Relaxed crystal structures

TlHF2 (I4/mcm), relaxed in r2SCAN+rVV10:
{"group": "I4/mcm", "cell": {"a": 5.76, "c": 7.147}, "sites": [["Tl", "4a", 0, 0, 0.25], ["H", "4d", 0, 0.5, 0], ["F", "8h", 0.1398, 0.6398, 0]]}

TlH4F5 (I41/a), relaxed in r2SCAN+rVV10:
{"group": "I4_1/a", "origin": 1, "cell": {"a": 6.332, "c": 12.897}, "sites": [["Tl", "4b", 0, 0, 0.5], ["F", "4a", 0, 0, 0], ["F", "16f", 0.231, 0.2144, 0.1076], ["H", "16f", 0.1373, 0.1283, 0.0653]]}

Pb(HF2)F (P21/m), relaxed in r2SCAN+rVV10:
{"group": "P2_1/m", "cell": {"a": 4.224, "b": 4.216, "c": 7.897, "beta": 96.24}, "sites": [["Pb", "2e", 0.7863, 0.25, 0.1841], ["F", "2e", 0.2482, 0.25, 0.0011], ["F", "2e", 0.3229, 0.25, 0.3658], ["F", "2e", 0.1865, 0.25, 0.6361], ["H", "2e", 0.2666, 0.25, 0.5022]]}

TlMg2H2F7 (Amm2), relaxed in r2SCAN+rVV10:
{"group": "Amm2", "cell": {"a": 3.923, "b": 19.198, "c": 3.969}, "sites": [["Tl", "2a", 0, 0, 0], ["Mg", "4e", 0.5, 0.1044, 0.4999], ["F", "2b", 0.5, 0, 0.5001], ["F", "4d", 0, 0.1082, 0.5004], ["F", "4e", 0.5, 0.1148, 0.0001], ["F", "4e", 0.5, 0.217, 0.4979], ["H", "4e", 0.5, 0.2436, 0.7125]]}

AlHF2 (C2/c), relaxed in r2SCAN+rVV10:
{"group": "I2/a", "cell": {"a": 6.509, "b": 4.868, "c": 5.013, "beta": 87.06}, "sites": [["Al", "4a", 0, 0, 0], ["H", "4e", 0.25, 0.0859, 0], ["F", "8f", 0.9553, 0.1966, 0.3032]]}

AlHF2 (Cc), relaxed in r2SCAN+rVV10:
{"group": "Ia", "cell": {"a": 6.954, "b": 4.653, "c": 4.887, "beta": 86.7}, "sites": [["Al", "4a", 0, 0.012, 0], ["F", "4a", 0.2516, 0.1059, 0.0024], ["H", "4a", 0.9501, 0.2003, 0.2978], ["F", "4a", 0.053, 0.8039, 0.6953]]}

AlHF2 (P-1), relaxed in r2SCAN+rVV10:
{"group": "P-1", "cell": {"a": 4.743, "b": 4.675, "c": 8.713, "alpha": 90.17, "beta": 72.46, "gamma": 60.49}, "sites": [["Al", "1a", 0, 0, 0], ["Al", "2i", 0.526, 0.7367, 0.2413], ["Al", "1g", 0, 0.5, 0.5], ["F", "2i", 0.2693, 0.9599, 0.1179], ["F", "2i", 0.7675, 0.5069, 0.3688], ["H", "2i", 0.6684, 0.3672, 0.1248], ["H", "2i", 0.8613, 0.7682, 0.1186], ["F", "2i", 0.3729, 0.1204, 0.3716], ["F", "2i", 0.1542, 0.7287, 0.3725]]}

AlHF2 (P-1), relaxed in r2SCAN:
{"group": "P-1", "cell": {"a": 4.97, "b": 4.901, "c": 8.458, "alpha": 92.08, "beta": 109.9, "gamma": 58.45}, "sites": [["Al", "1a", 0, 0, 0], ["Al", "2i", 0.4754, 0.2624, 0.2389], ["Al", "1g", 0, 0.5, 0.5], ["F", "2i", 0.354, 0.8219, 0.9277], ["F", "2i", 0.6731, 0.6604, 0.5868], ["H", "2i", 0.1484, 0.221, 0.1189], ["H", "2i", 0.2368, 0.6734, 0.1643], ["F", "2i", 0.8324, 0.2834, 0.373], ["F", "2i", 0.7288, 0.8342, 0.3239]]}

AlHF2 (P-1), relaxed in r2SCAN:
{"group": "P-1", "cell": {"a": 4.815, "b": 4.747, "c": 8.724, "alpha": 90.15, "beta": 72.16, "gamma": 60.47}, "sites": [["Al", "1a", 0, 0, 0], ["Al", "2i", 0.5259, 0.737, 0.2412], ["Al", "1g", 0, 0.5, 0.5], ["F", "2i", 0.2714, 0.9449, 0.1168], ["F", "2i", 0.769, 0.5196, 0.3681], ["H", "2i", 0.6822, 0.3662, 0.1255], ["H", "2i", 0.8489, 0.7807, 0.1186], ["F", "2i", 0.3612, 0.1207, 0.3712], ["F", "2i", 0.1668, 0.7172, 0.3733]]}

AlHF2 (P-1), relaxed in r2SCAN:
{"group": "P-1", "cell": {"a": 4.973, "b": 4.748, "c": 8.363, "alpha": 89.82, "beta": 108, "gamma": 61.51}, "sites": [["Al", "1a", 0, 0, 0], ["Al", "2i", 0.4758, 0.263, 0.2412], ["Al", "1g", 0, 0.5, 0.5], ["F", "2i", 0.2689, 0.9477, 0.8825], ["F", "2i", 0.7646, 0.5217, 0.6302], ["H", "2i", 0.2407, 0.0878, 0.1656], ["H", "2i", 0.227, 0.5906, 0.0793], ["F", "2i", 0.734, 0.4348, 0.3235], ["F", "2i", 0.7407, 0.9298, 0.4203]]}

AlHF2 (C2), relaxed in r2SCAN+rVV10:
{"group": "C2", "cell": {"a": 8.309, "b": 4.68, "c": 8.694, "beta": 69.63}, "sites": [["Al", "4c", 0.8674, 0, 0.8796], ["Al", "4c", 0.3823, 0.0298, 0.3705], ["F", "2a", 0, 0.089, 0], ["F", "2b", 0, 0.6406, 0.5], ["F", "4c", 0.737, 0.9148, 0.7572], ["H", "4c", 0.7027, 0.1981, 0.0073], ["H", "4c", 0.0383, 0.8121, 0.7534], ["F", "4c", 0.9414, 0.3129, 0.7531], ["F", "4c", 0.1991, 0.2309, 0.4945]]}
